Relaxed surfaces of VS2Hf4C3 (P-3m1)

Miller indices refer to the conventional cell with roughly a = 3.3 Å, c = 14.1 Å. A slab's termination, or an adsorbate's site, needn't be the most stable one. Unless it was free, the lattice is the bulk crystal's, which may come from another functional.

A (0001) slab (6 C, 8 Hf, 4 S and 2 V atoms), relaxed in PBEsol with the first 8 atoms held:
20
Lattice="3.2913 0 0 0 5.6981 0 0 0 27.4381" pbc="T T F"
Hf 0 0.006 12.244
Hf 1.646 2.855 12.244
C 1.646 0.957 13.411
C 0 3.806 13.411
Hf 0 1.907 14.805
Hf 1.646 4.756 14.805
C 0 0.007 16.091
C 1.646 2.856 16.091
S 1.646 0.947 7.555
S 0 3.796 7.555
V 0 0.021 8.909
V 1.646 2.871 8.909
S 0 1.904 10.454
S 1.646 4.753 10.454
Hf 1.646 0.957 17.356
Hf 0 3.806 17.356
C 0 1.908 18.805
C 1.646 4.757 18.805
Hf 0 0.009 19.912
Hf 1.646 2.858 19.912

A (10-14) slab (18 C, 24 Hf, 12 S and 6 V atoms), relaxed in PBEsol with the first 20 atoms held:
60
Lattice="3.2913 0 0 0 18.2521 0 0 0 27.2656" pbc="T T F"
S 1.646 4.112 11.95
Hf 0 6.121 12.343
C 1.646 7.626 12.329
V 1.646 1.78 12.52
Hf 0 9.308 12.459
C 1.646 10.906 12.52
Hf 0 12.503 12.582
C 1.646 14.185 12.711
Hf 0 15.69 12.697
S 1.646 17.7 13.091
S 0 2.332 14.175
Hf 1.646 4.341 14.568
C 0 5.847 14.554
V 0 0 14.745
Hf 1.646 7.529 14.684
C 0 9.126 14.745
Hf 1.646 10.723 14.807
C 0 12.405 14.936
Hf 1.646 13.911 14.922
S 0 15.92 15.316
S 1.646 7.71 7.485
Hf 0 9.693 7.901
C 1.646 11.187 7.888
Hf 0 12.85 8.102
C 1.646 14.455 8.073
C 1.646 17.746 8.208
Hf 0 0.923 8.346
S 1.646 3.035 8.288
Hf 0 16.028 8.279
V 1.646 5.325 8.374
S 0 5.973 9.766
V 0 3.699 9.909
Hf 1.646 7.95 10.098
C 0 9.43 10.086
Hf 1.646 11.102 10.252
C 0 12.685 10.29
Hf 1.646 14.304 10.404
C 0 15.964 10.485
Hf 1.646 17.518 10.524
S 0 1.342 10.795
S 1.646 0.438 16.471
Hf 0 2.513 16.742
C 1.646 4.068 16.78
Hf 0 5.728 16.862
C 1.646 7.346 16.976
Hf 0 8.93 17.013
C 1.646 10.602 17.18
Hf 0 12.082 17.167
V 1.646 16.333 17.358
S 1.646 14.059 17.499
Hf 1.646 0.858 18.92
V 0 14.707 18.892
Hf 1.646 4.004 18.986
S 0 16.997 18.977
C 0 2.286 19.057
C 0 5.577 19.193
Hf 1.646 7.182 19.163
C 0 8.845 19.377
Hf 1.646 10.339 19.364
S 0 12.322 19.781
